Relaxed structures from a DFT study of these cases:
- a single Cu adatom on 4H-SiC(0001), with one H on each top Si atom
- a 2-atom Cu cluster on 4H-SiC(0001), with one H on each top Si atom
- a 3-atom Cu cluster on 4H-SiC(0001), with one H on each top Si atom
- a 4-atom Cu cluster on 4H-SiC(0001), with one H on each top Si atom
- a 5-atom Cu cluster on 4H-SiC(0001), with one H on each top Si atom
- a 6-atom Cu cluster on 4H-SiC(0001), with one H on each top Si atom

They can include metastable forms and reference structures, such as a clean host or a free molecule. Learned potentials proposed many of the starting structures, and made any amorphous part.

A slab (C48Cu5H24Si48, net moment 1 μB), relaxed in rev-vdW-DF2 with the first 36 atoms held:
125
Lattice="10.6518 0 0 -5.3259 9.2248 0 0 0 29.3" pbc="T T F"
H 0 0 2
H 5.326 0 2
H 2.663 1.537 2
H 7.989 1.537 2
H 0 3.075 2
H 5.326 3.075 2
H -2.663 4.612 2
H 2.663 4.612 2
H 0 6.15 2
H 5.326 6.15 2
H -2.663 7.687 2
H 2.663 7.687 2
C 0 0 3.098
C 5.326 0 3.098
C 2.663 1.537 3.098
C 7.989 1.537 3.098
C 0 3.075 3.098
C 5.326 3.075 3.098
C -2.663 4.612 3.098
C 2.663 4.612 3.098
C 0 6.15 3.098
C 5.326 6.15 3.098
C -2.663 7.687 3.098
C 2.663 7.687 3.098
Si 3.551 0 3.729
Si 8.876 0 3.729
Si 0.888 1.537 3.729
Si 6.214 1.537 3.729
Si -1.775 3.075 3.729
Si 3.551 3.075 3.729
Si 0.888 4.612 3.729
Si 6.214 4.612 3.729
Si -1.775 6.15 3.729
Si 3.551 6.15 3.729
Si -4.438 7.687 3.729
Si 0.888 7.687 3.729
C 3.551 0 5.625
C 8.879 0 5.624
C 0.889 1.537 5.625
C 6.214 1.537 5.624
C -1.776 3.075 5.623
C 3.55 3.074 5.625
C 0.888 4.614 5.624
C 6.213 4.612 5.624
C -1.776 6.151 5.625
C 3.551 6.15 5.623
C -4.437 7.687 5.625
C 0.888 7.687 5.624
Si 0.003 -0.001 6.261
Si 5.326 -0.001 6.26
Si 2.663 1.535 6.262
Si 7.99 1.536 6.258
Si -0.001 3.076 6.257
Si 5.325 3.074 6.258
Si -2.663 4.612 6.259
Si 2.663 4.613 6.257
Si 5.326 6.149 6.258
Si -0.001 6.151 6.26
Si -2.663 7.689 6.263
Si 2.664 7.688 6.258
C 7.99 1.536 8.146
C -0.002 3.076 8.145
C 5.325 3.074 8.148
C -2.663 4.612 8.148
C 2.664 4.613 8.146
C 5.325 6.149 8.147
C 2.665 7.688 8.148
C 0.003 -0.001 8.155
C 5.327 -0.001 8.151
C 2.663 1.536 8.156
C -0.001 6.152 8.15
C -2.663 7.688 8.157
Si 7.103 0 8.79
Si -0.887 1.539 8.787
Si 4.441 1.536 8.791
Si 1.773 3.077 8.782
Si 7.102 3.073 8.784
Si -0.888 4.614 8.789
Si 4.439 4.612 8.788
Si 7.099 6.149 8.79
Si 1.776 6.151 8.785
Si -0.887 7.689 8.796
Si 4.439 7.686 8.79
Si -3.548 9.223 8.802
C 7.106 0 10.69
C -0.886 1.54 10.683
C 4.444 1.534 10.695
C 1.772 3.079 10.673
C 7.102 3.07 10.677
C -0.888 4.616 10.69
C 4.438 4.61 10.689
C 7.099 6.147 10.681
C 1.779 6.151 10.679
C -0.881 7.689 10.696
C 4.44 7.686 10.688
C -3.547 9.221 10.735
Si 10.637 0.002 11.323
Si 7.991 1.539 11.311
Si 2.674 1.558 11.317
Si 0 3.076 11.307
Si 5.333 3.076 11.311
Si 2.66 4.615 11.306
Si 7.984 4.605 11.307
Si 0.009 6.149 11.314
Si 5.328 6.149 11.311
Si 2.665 7.685 11.312
Si 0.007 9.223 11.322
Si -2.641 7.66 11.362
H 5.342 0 12.823
H 10.594 0.012 12.825
H 7.993 1.546 12.811
H 2.911 2.123 12.81
H 0.017 3.068 12.81
H 5.345 3.076 12.811
H 2.648 4.614 12.806
H 7.97 4.574 12.805
H 0.037 6.145 12.813
H 5.338 6.153 12.814
H -2.289 6.882 12.79
H 2.664 7.679 12.813
Cu 2.159 1.108 13.747
Cu -2.994 7.887 13.738
Cu 1.114 2.13 15.623
Cu -3.946 9.046 15.551
Cu -3.719 6.737 15.675

A slab (C48Cu5H24Si48, net moment 1 μB), relaxed in PBEsol with the first 36 atoms held:
125
Lattice="10.6518 0 0 -5.3259 9.2248 0 0 0 29.3" pbc="T T F"
H 0 0 2
H 5.326 0 2
H 2.663 1.537 2
H 7.989 1.537 2
H 0 3.075 2
H 5.326 3.075 2
H -2.663 4.612 2
H 2.663 4.612 2
H 0 6.15 2
H 5.326 6.15 2
H -2.663 7.687 2
H 2.663 7.687 2
C 0 0 3.098
C 5.326 0 3.098
C 2.663 1.537 3.098
C 7.989 1.537 3.098
C 0 3.075 3.098
C 5.326 3.075 3.098
C -2.663 4.612 3.098
C 2.663 4.612 3.098
C 0 6.15 3.098
C 5.326 6.15 3.098
C -2.663 7.687 3.098
C 2.663 7.687 3.098
Si 3.551 0 3.729
Si 8.876 0 3.729
Si 0.888 1.537 3.729
Si 6.214 1.537 3.729
Si -1.775 3.075 3.729
Si 3.551 3.075 3.729
Si 0.888 4.612 3.729
Si 6.214 4.612 3.729
Si -1.775 6.15 3.729
Si 3.551 6.15 3.729
Si -4.438 7.687 3.729
Si 0.888 7.687 3.729
C 3.551 0.001 5.617
C 8.876 0.001 5.618
C 0.888 1.536 5.617
C 6.215 1.539 5.617
C -1.775 3.075 5.62
C 3.552 3.074 5.617
C 0.89 4.609 5.615
C 6.213 4.614 5.618
C -1.776 6.149 5.616
C 3.55 6.15 5.62
C 0.889 7.687 5.615
C 6.212 7.687 5.618
Si 0 0.001 6.248
Si 5.328 0.002 6.242
Si 2.662 1.538 6.248
Si 0.002 3.073 6.249
Si 5.326 3.076 6.248
Si -2.664 4.612 6.248
Si 0.002 6.146 6.238
Si 5.325 6.15 6.25
Si -2.664 7.688 6.242
Si 2.663 7.689 6.249
Si 7.989 1.538 6.251
Si 2.664 4.61 6.25
C -0.001 0.002 8.135
C 5.327 0.003 8.124
C 2.662 1.54 8.131
C 7.987 1.537 8.141
C 0.002 3.073 8.134
C 5.327 3.077 8.132
C 2.666 4.609 8.135
C 7.988 4.612 8.134
C 0.005 6.143 8.117
C 5.326 6.151 8.138
C -2.664 7.688 8.127
C 2.663 7.691 8.135
Si -0.881 7.682 8.731
Si 1.779 0.007 8.764
Si 7.096 0.001 8.774
Si -0.887 1.54 8.771
Si 4.433 1.54 8.766
Si 1.778 3.071 8.785
Si 7.099 3.076 8.774
Si -0.886 4.611 8.763
Si 4.439 4.611 8.774
Si 1.777 6.148 8.761
Si -3.55 6.151 8.767
Si 4.439 7.689 8.771
C 4.433 1.54 10.647
C 1.778 6.155 10.646
C -0.874 7.676 10.611
C 1.784 0.005 10.665
C 7.092 0.002 10.684
C -0.887 1.542 10.671
C 1.777 3.074 10.675
C 7.1 3.078 10.671
C -0.888 4.615 10.654
C 4.441 4.611 10.671
C -3.547 6.153 10.67
C 4.439 7.691 10.67
Si -2.634 7.694 11.224
Si -0.033 9.223 11.238
Si 0.011 0.01 11.255
Si 7.987 1.543 11.292
Si 0.008 3.084 11.288
Si 5.317 3.063 11.287
Si -2.656 4.612 11.283
Si 2.658 4.617 11.286
Si 0.007 6.149 11.259
Si 5.326 6.149 11.288
Si 2.658 7.683 11.284
Si 2.675 1.551 11.424
H 7.996 1.544 12.795
H 5.282 3.027 12.8
H -0.014 3.084 12.799
H -2.651 4.619 12.786
H 2.655 4.667 12.783
H -0.008 6.184 12.763
H 5.33 6.159 12.791
H -2.543 7.576 12.799
H 2.664 7.669 12.788
H 5.157 9.133 12.841
H -0.16 9.158 12.803
Cu -1.887 9.047 13.306
Cu 1.079 0.655 13.549
Cu 2.994 2.091 13.683
H 2.557 3.349 14.665
Cu 1.305 2.413 15.193
Cu 2.508 0.376 15.409

A slab (C48Cu5H24Si48, net moment 1 μB), relaxed in rev-vdW-DF2 with the first 36 atoms held:
125
Lattice="10.6518 0 0 -5.3259 9.2248 0 0 0 29.3" pbc="T T F"
H 0 0 2
H 5.326 0 2
H 2.663 1.537 2
H 7.989 1.537 2
H 0 3.075 2
H 5.326 3.075 2
H -2.663 4.612 2
H 2.663 4.612 2
H 0 6.15 2
H 5.326 6.15 2
H -2.663 7.687 2
H 2.663 7.687 2
C 0 0 3.098
C 5.326 0 3.098
C 2.663 1.537 3.098
C 7.989 1.537 3.098
C 0 3.075 3.098
C 5.326 3.075 3.098
C -2.663 4.612 3.098
C 2.663 4.612 3.098
C 0 6.15 3.098
C 5.326 6.15 3.098
C -2.663 7.687 3.098
C 2.663 7.687 3.098
Si 3.551 0 3.729
Si 8.876 0 3.729
Si 0.888 1.537 3.729
Si 6.214 1.537 3.729
Si -1.775 3.075 3.729
Si 3.551 3.075 3.729
Si 0.888 4.612 3.729
Si 6.214 4.612 3.729
Si -1.775 6.15 3.729
Si 3.551 6.15 3.729
Si -4.438 7.687 3.729
Si 0.888 7.687 3.729
C 3.55 0.001 5.626
C 8.879 0 5.622
C 0.89 1.537 5.626
C 6.212 1.539 5.622
C -1.773 3.076 5.623
C 3.55 3.073 5.627
C 0.89 4.612 5.622
C 6.212 4.611 5.626
C 3.551 6.147 5.625
C -1.776 6.152 5.622
C 0.888 7.689 5.623
C 6.213 7.685 5.625
Si 5.325 0.003 6.258
Si 2.663 1.537 6.27
Si 7.988 1.538 6.251
Si 0.004 3.075 6.258
Si 5.323 3.074 6.265
Si -2.663 4.614 6.255
Si 2.664 4.609 6.265
Si 0.001 6.149 6.251
Si 5.325 6.148 6.263
Si -2.665 7.689 6.26
Si 2.665 7.687 6.255
Si -5.322 9.224 6.26
C 5.325 0.004 8.148
C 7.986 1.539 8.136
C 0.004 3.076 8.148
C -2.664 4.614 8.142
C 0.003 6.147 8.135
C 2.666 7.688 8.143
C 0.005 -0.001 8.152
C 2.663 1.538 8.167
C 5.322 3.073 8.159
C 2.664 4.608 8.159
C 5.324 6.147 8.156
C -2.666 7.691 8.151
Si 1.779 0.005 8.816
Si 7.103 0 8.776
Si 4.434 1.537 8.816
Si 9.76 1.537 8.765
Si 1.777 3.071 8.815
Si 7.102 3.076 8.782
Si -0.888 4.614 8.776
Si 4.437 4.609 8.807
Si -3.551 6.15 8.788
Si 1.776 6.151 8.781
Si -0.885 7.683 8.765
Si 4.44 7.688 8.79
C 1.782 0.007 10.729
C 7.107 0 10.675
C 4.442 1.535 10.723
C 9.755 1.536 10.657
C 1.771 3.078 10.72
C 7.109 3.078 10.672
C -0.89 4.617 10.675
C 4.436 4.609 10.716
C 7.101 6.147 10.69
C 1.774 6.159 10.671
C -0.884 7.678 10.657
C 4.438 7.687 10.694
Si -0.002 0.012 11.287
Si 7.986 1.541 11.291
Si -0.011 3.069 11.273
Si 5.342 3.073 11.338
Si -2.661 4.609 11.306
Si 2.653 4.626 11.337
Si 0.005 6.15 11.291
Si 5.328 6.151 11.325
Si -2.652 7.686 11.29
Si 2.659 7.687 11.306
Si 0 9.212 11.272
Si 2.682 1.573 11.486
H 10.557 0.033 12.839
H 8.012 1.538 12.796
H 3.28 2.639 12.807
H -0.145 3.113 12.818
H 5.47 3.094 12.829
H -2.651 4.604 12.807
H 2.606 4.751 12.827
H -0.01 6.17 12.796
H 5.342 6.173 12.825
H -2.577 7.626 12.831
H 2.647 7.692 12.807
H 0.124 9.117 12.818
Cu 0.313 1.605 13.582
Cu -1.378 8.779 13.613
Cu 2.682 1.56 13.797
Cu 3.233 0.327 15.701
Cu 1.289 1.805 15.696

A slab (C48Cu6H24Si48), relaxed in r2SCAN+rVV10 with the first 36 atoms held:
126
Lattice="10.6518 0 0 -5.3259 9.2248 0 0 0 29.3" pbc="T T F"
H 0 0 2
H 5.326 0 2
H 2.663 1.537 2
H 7.989 1.537 2
H 0 3.075 2
H 5.326 3.075 2
H -2.663 4.612 2
H 2.663 4.612 2
H 0 6.15 2
H 5.326 6.15 2
H -2.663 7.687 2
H 2.663 7.687 2
C 0 0 3.098
C 5.326 0 3.098
C 2.663 1.537 3.098
C 7.989 1.537 3.098
C 0 3.075 3.098
C 5.326 3.075 3.098
C -2.663 4.612 3.098
C 2.663 4.612 3.098
C 0 6.15 3.098
C 5.326 6.15 3.098
C -2.663 7.687 3.098
C 2.663 7.687 3.098
Si 3.551 0 3.729
Si 8.876 0 3.729
Si 0.888 1.537 3.729
Si 6.214 1.537 3.729
Si -1.775 3.075 3.729
Si 3.551 3.075 3.729
Si 0.888 4.612 3.729
Si 6.214 4.612 3.729
Si -1.775 6.15 3.729
Si 3.551 6.15 3.729
Si -4.438 7.687 3.729
Si 0.888 7.687 3.729
C 0.887 1.536 5.615
C 6.214 1.537 5.617
C 3.55 3.076 5.615
C 8.875 3.073 5.616
C 0.888 4.612 5.617
C 6.213 4.614 5.616
C -1.773 6.148 5.616
C 3.55 6.151 5.619
C -4.438 7.687 5.617
C 0.889 7.686 5.619
C -1.774 9.223 5.615
C 3.55 9.223 5.619
Si 2.663 1.536 6.237
Si 7.987 1.535 6.246
Si -0.002 3.073 6.241
Si 5.326 3.076 6.241
Si 2.663 4.613 6.244
Si 7.988 4.611 6.243
Si 0.002 6.148 6.246
Si 5.325 6.15 6.246
Si -2.662 7.685 6.241
Si 0.001 9.223 6.244
Si 5.325 9.223 6.244
Si 2.663 7.686 6.253
C 2.662 1.535 8.115
C 7.987 1.534 8.131
C -0.003 3.073 8.121
C 5.326 3.076 8.122
C 2.662 4.611 8.128
C 7.988 4.61 8.124
C 0.002 6.147 8.131
C 5.324 6.15 8.131
C -2.662 7.683 8.122
C 2.662 7.686 8.144
C 0 9.223 8.128
C 5.325 9.223 8.128
Si 4.436 1.54 8.748
Si 1.771 3.069 8.748
Si -3.547 9.221 8.748
Si 7.097 0 8.774
Si 9.763 1.536 8.761
Si 7.1 3.074 8.76
Si -0.89 4.609 8.76
Si 4.438 4.611 8.76
Si 1.774 6.144 8.774
Si 7.102 6.147 8.76
Si -0.889 7.683 8.76
Si 4.44 7.686 8.774
C 4.434 1.544 10.633
C 1.769 3.065 10.631
C 7.098 3.077 10.648
C -0.891 4.606 10.646
C -3.546 6.148 10.647
C -3.542 9.222 10.633
C 7.093 0.003 10.679
C 9.763 1.537 10.656
C 4.439 4.612 10.655
C 1.774 6.14 10.679
C -0.888 7.684 10.655
C 4.444 7.689 10.678
Si 0.013 0.009 11.246
Si 5.309 0.004 11.247
Si 2.666 4.593 11.247
Si 2.663 1.536 11.253
Si 7.986 1.548 11.285
Si 0 3.076 11.268
Si 5.327 3.072 11.268
Si -2.663 4.611 11.271
Si -0.009 6.14 11.284
Si 5.337 6.145 11.284
Si -2.665 7.685 11.268
Si 2.662 7.686 11.31
H 2.663 1.537 12.743
H 0.281 0.147 12.762
H 5.039 0.167 12.762
H 7.994 1.569 12.774
H 0.017 3.079 12.756
H 5.319 3.058 12.758
H 2.656 4.276 12.762
H -2.663 4.611 12.758
H -0.035 6.132 12.773
H 5.355 6.127 12.773
H -2.673 7.698 12.757
H 2.66 7.686 12.806
Cu 2.792 5.427 13.88
Cu 0.651 8.705 13.874
Cu 4.553 8.935 13.905
Cu 1.513 6.941 15.11
Cu 3.874 7.064 15.116
Cu 2.587 9.049 15.126

A slab (C48Cu6H24Si48), relaxed in r2SCAN+rVV10 with the first 36 atoms held:
126
Lattice="10.6518 0 0 -5.3259 9.2248 0 0 0 29.3" pbc="T T F"
H 0 0 2
H 5.326 0 2
H 2.663 1.537 2
H 7.989 1.537 2
H 0 3.075 2
H 5.326 3.075 2
H -2.663 4.612 2
H 2.663 4.612 2
H 0 6.15 2
H 5.326 6.15 2
H -2.663 7.687 2
H 2.663 7.687 2
C 0 0 3.098
C 5.326 0 3.098
C 2.663 1.537 3.098
C 7.989 1.537 3.098
C 0 3.075 3.098
C 5.326 3.075 3.098
C -2.663 4.612 3.098
C 2.663 4.612 3.098
C 0 6.15 3.098
C 5.326 6.15 3.098
C -2.663 7.687 3.098
C 2.663 7.687 3.098
Si 3.551 0 3.729
Si 8.876 0 3.729
Si 0.888 1.537 3.729
Si 6.214 1.537 3.729
Si -1.775 3.075 3.729
Si 3.551 3.075 3.729
Si 0.888 4.612 3.729
Si 6.214 4.612 3.729
Si -1.775 6.15 3.729
Si 3.551 6.15 3.729
Si -4.438 7.687 3.729
Si 0.888 7.687 3.729
C 3.549 0.001 5.616
C 0.888 1.537 5.616
C 6.212 1.538 5.614
C -1.773 3.075 5.614
C 3.55 3.075 5.618
C 0.889 4.613 5.619
C 6.214 4.612 5.616
C 3.55 6.148 5.619
C -1.773 6.15 5.615
C 0.887 7.687 5.616
C 6.213 7.684 5.615
C 3.55 9.222 5.614
Si 5.324 0 6.242
Si 2.662 1.538 6.248
Si 7.989 1.536 6.237
Si 0.001 3.074 6.245
Si 5.324 3.074 6.245
Si -2.662 4.613 6.241
Si 0.001 6.149 6.247
Si 5.325 6.147 6.247
Si -2.663 7.686 6.243
Si 2.662 7.685 6.244
Si 5.326 9.221 6.24
Si 2.663 4.611 6.253
C 5.322 -0.001 8.122
C 2.661 1.537 8.133
C 7.988 1.535 8.114
C 0.001 3.073 8.128
C 5.325 3.073 8.128
C -2.662 4.614 8.12
C 2.663 4.609 8.144
C 0.002 6.149 8.13
C 5.324 6.145 8.131
C -2.664 7.685 8.123
C 2.662 7.685 8.127
C 5.327 9.22 8.119
Si 7.097 0.001 8.749
Si 9.762 1.53 8.747
Si 7.106 3.074 8.747
Si 4.436 1.535 8.763
Si 1.771 3.071 8.779
Si -0.889 4.612 8.76
Si 4.441 4.608 8.777
Si -3.551 6.148 8.761
Si 1.774 6.15 8.774
Si -0.89 7.686 8.761
Si 4.439 7.685 8.76
Si -3.553 9.22 8.761
C 7.095 0.006 10.634
C 9.759 1.526 10.629
C 7.111 3.073 10.629
C -3.547 6.149 10.648
C -0.891 7.689 10.647
C -3.553 9.218 10.646
C 4.435 1.533 10.66
C 1.765 3.068 10.687
C -0.89 4.615 10.655
C 4.446 4.606 10.682
C 1.773 6.156 10.675
C 4.441 7.685 10.655
Si 2.665 7.702 11.242
Si 0.002 0.001 11.266
Si 2.659 1.522 11.29
Si 7.99 1.536 11.253
Si -0.024 3.068 11.252
Si 5.342 3.059 11.252
Si 2.663 4.613 11.311
Si 7.985 4.611 11.267
Si -0.009 6.157 11.285
Si 5.336 6.153 11.286
Si -2.663 7.686 11.271
Si 0 9.22 11.271
H 7.992 1.537 12.742
H -0.004 0.016 12.755
H 2.661 1.488 12.78
H -0.37 2.89 12.762
H 5.694 2.875 12.762
H 2.664 4.64 12.807
H 7.976 4.596 12.757
H -0.032 6.167 12.774
H 5.349 6.175 12.776
H -2.663 7.688 12.758
H 2.657 7.966 12.762
H 0.014 9.217 12.76
Cu 4.613 3.343 13.822
Cu 0.6 3.549 13.837
Cu 2.803 6.831 13.928
Cu 2.605 3.184 14.969
Cu 3.883 5.153 15.097
Cu 1.525 5.269 15.083

A slab (C48Cu6H24Si48), relaxed in r2SCAN+rVV10 with the first 36 atoms held:
126
Lattice="10.6518 0 0 -5.3259 9.2248 0 0 0 29.3" pbc="T T F"
H 0 0 2
H 5.326 0 2
H 2.663 1.537 2
H 7.989 1.537 2
H 0 3.075 2
H 5.326 3.075 2
H -2.663 4.612 2
H 2.663 4.612 2
H 0 6.15 2
H 5.326 6.15 2
H -2.663 7.687 2
H 2.663 7.687 2
C 0 0 3.098
C 5.326 0 3.098
C 2.663 1.537 3.098
C 7.989 1.537 3.098
C 0 3.075 3.098
C 5.326 3.075 3.098
C -2.663 4.612 3.098
C 2.663 4.612 3.098
C 0 6.15 3.098
C 5.326 6.15 3.098
C -2.663 7.687 3.098
C 2.663 7.687 3.098
Si 3.551 0 3.729
Si 8.876 0 3.729
Si 0.888 1.537 3.729
Si 6.214 1.537 3.729
Si -1.775 3.075 3.729
Si 3.551 3.075 3.729
Si 0.888 4.612 3.729
Si 6.214 4.612 3.729
Si -1.775 6.15 3.729
Si 3.551 6.15 3.729
Si -4.438 7.687 3.729
Si 0.888 7.687 3.729
C 3.552 -0.001 5.62
C 8.877 0 5.618
C 0.89 1.536 5.617
C 6.214 1.537 5.619
C -1.775 3.073 5.616
C 3.552 3.073 5.619
C 0.887 4.613 5.613
C 6.212 4.61 5.618
C -1.776 6.148 5.617
C 3.549 6.151 5.615
C -4.438 7.686 5.613
C 0.886 7.69 5.62
Si 2.665 1.535 6.249
Si 7.988 1.536 6.248
Si 0.001 3.074 6.241
Si 5.326 3.071 6.25
Si 2.661 4.611 6.24
Si 7.987 4.609 6.245
Si -0.001 6.148 6.242
Si 5.325 6.15 6.241
Si -2.664 7.685 6.243
Si 2.662 7.688 6.246
Si -5.324 9.222 6.242
Si 5.325 0.002 6.254
C 5.325 0.004 8.148
C 2.665 1.534 8.138
C 7.99 1.535 8.134
C 0.001 3.075 8.121
C 5.327 3.072 8.14
C 2.66 4.611 8.119
C 7.986 4.607 8.13
C -0.002 6.147 8.123
C 5.324 6.15 8.122
C -2.665 7.683 8.125
C 2.66 7.687 8.13
C -5.324 9.22 8.125
Si -0.881 1.534 8.753
Si 4.435 1.542 8.789
Si 1.774 3.075 8.757
Si 7.102 3.07 8.774
Si -0.89 4.608 8.759
Si 4.433 4.615 8.752
Si 1.772 6.146 8.757
Si 7.098 6.144 8.759
Si -0.891 7.681 8.762
Si 4.436 7.685 8.761
Si -3.551 9.216 8.764
Si 1.779 9.224 8.777
C -0.872 1.533 10.634
C 1.774 3.077 10.647
C -0.891 4.605 10.647
C 4.43 4.621 10.63
C 1.77 6.144 10.646
C 7.094 6.137 10.647
C -0.892 7.678 10.641
C 7.109 -0.001 10.681
C 4.432 1.55 10.72
C 7.106 3.067 10.682
C 4.437 7.687 10.655
C -3.548 9.211 10.662
Si 2.636 1.533 11.276
Si 8.015 1.533 11.272
Si 0.001 3.074 11.264
Si 5.33 3.111 11.294
Si -2.658 4.615 11.279
Si 2.663 4.614 11.263
Si -0.004 6.144 11.264
Si 5.321 6.149 11.264
Si -2.659 7.666 11.269
Si 2.662 7.67 11.274
Si -0.003 9.207 11.305
Si 5.326 9.221 11.273
H 10.644 0.008 12.765
H 2.369 1.621 12.798
H 8.351 1.631 12.784
H -0.002 3.064 12.755
H 5.376 3.681 12.756
H -2.65 4.627 12.771
H 2.675 4.611 12.756
H 5.313 6.141 12.755
H -0.001 6.15 12.763
H -2.637 7.64 12.778
H 2.628 7.639 12.795
H -0.011 9.04 12.796
Cu 5.309 2.445 13.733
Cu 7.266 1.046 13.848
Cu 3.413 0.943 13.889
Cu 1.232 8.006 14.28
Cu -1.186 7.969 14.534
Cu 5.373 0.593 15.094

A slab (C48Cu6H24Si48), relaxed in r2SCAN+rVV10 with the first 36 atoms held:
126
Lattice="10.6518 0 0 -5.3259 9.2248 0 0 0 29.3" pbc="T T F"
H 0 0 2
H 5.326 0 2
H 2.663 1.537 2
H 7.989 1.537 2
H 0 3.075 2
H 5.326 3.075 2
H -2.663 4.612 2
H 2.663 4.612 2
H 0 6.15 2
H 5.326 6.15 2
H -2.663 7.687 2
H 2.663 7.687 2
C 0 0 3.098
C 5.326 0 3.098
C 2.663 1.537 3.098
C 7.989 1.537 3.098
C 0 3.075 3.098
C 5.326 3.075 3.098
C -2.663 4.612 3.098
C 2.663 4.612 3.098
C 0 6.15 3.098
C 5.326 6.15 3.098
C -2.663 7.687 3.098
C 2.663 7.687 3.098
Si 3.551 0 3.729
Si 8.876 0 3.729
Si 0.888 1.537 3.729
Si 6.214 1.537 3.729
Si -1.775 3.075 3.729
Si 3.551 3.075 3.729
Si 0.888 4.612 3.729
Si 6.214 4.612 3.729
Si -1.775 6.15 3.729
Si 3.551 6.15 3.729
Si -4.438 7.687 3.729
Si 0.888 7.687 3.729
C 3.551 0.001 5.618
C 8.877 0 5.615
C 0.889 1.537 5.617
C 6.213 1.538 5.617
C -1.774 3.075 5.616
C 3.551 3.075 5.618
C 0.889 4.612 5.617
C 6.213 4.612 5.617
C -1.775 6.15 5.615
C 3.551 6.149 5.617
C -4.438 7.686 5.616
C 0.888 7.688 5.616
Si 0 0 6.243
Si 5.326 0.001 6.246
Si 2.664 1.538 6.248
Si 7.989 1.537 6.243
Si 0.001 3.075 6.246
Si 5.325 3.075 6.248
Si -2.662 4.613 6.243
Si 2.664 4.611 6.248
Si 0 6.15 6.243
Si 5.326 6.149 6.246
Si -2.663 7.687 6.243
Si 2.663 7.688 6.243
C 0 0 8.125
C 5.326 0 8.131
C 2.664 1.538 8.135
C 7.99 1.537 8.125
C 0 3.075 8.131
C 5.325 3.075 8.135
C -2.662 4.613 8.125
C 2.664 4.611 8.135
C 5.326 6.15 8.131
C -0.001 6.15 8.125
C -2.662 7.686 8.125
C 2.664 7.688 8.125
Si 7.104 0.001 8.761
Si 4.439 1.536 8.772
Si 9.764 1.535 8.76
Si 1.774 3.075 8.772
Si 7.105 3.075 8.76
Si -0.888 4.614 8.76
Si 4.439 4.614 8.772
Si -3.548 6.149 8.761
Si 1.774 6.153 8.76
Si -0.889 7.686 8.761
Si 4.437 7.689 8.761
Si -3.552 9.222 8.76
C 7.113 3.075 10.645
C 1.77 6.159 10.645
C -3.556 9.215 10.646
C 7.106 0.002 10.654
C 4.441 1.533 10.674
C 9.764 1.533 10.653
C 1.77 3.075 10.675
C -0.888 4.617 10.654
C 4.441 4.616 10.674
C -3.546 6.148 10.655
C -0.891 7.685 10.655
C 4.435 7.69 10.654
Si 2.654 1.522 11.281
Si 7.989 1.54 11.275
Si -0.013 3.075 11.257
Si 5.345 3.075 11.28
Si -2.663 4.61 11.275
Si 2.654 4.628 11.28
Si 0.003 6.151 11.276
Si 5.333 6.16 11.258
Si -2.664 7.688 11.276
Si 2.661 7.686 11.276
Si -5.324 9.224 11.276
Si 0.007 9.214 11.258
H 0.003 0.002 12.767
H 2.631 1.482 12.795
H 7.987 1.54 12.766
H -0.198 3.075 12.79
H 5.394 3.074 12.796
H 7.986 4.61 12.766
H 2.63 4.668 12.796
H 0.005 6.147 12.767
H 5.425 6.319 12.792
H -2.662 7.692 12.767
H 2.663 7.683 12.766
H 0.103 9.057 12.791
Cu 4.799 0.857 13.98
Cu 0.984 3.072 13.999
Cu 4.813 5.273 13.97
Cu 4.891 3.067 14.746
Cu 2.858 1.9 14.764
Cu 2.863 4.244 14.752
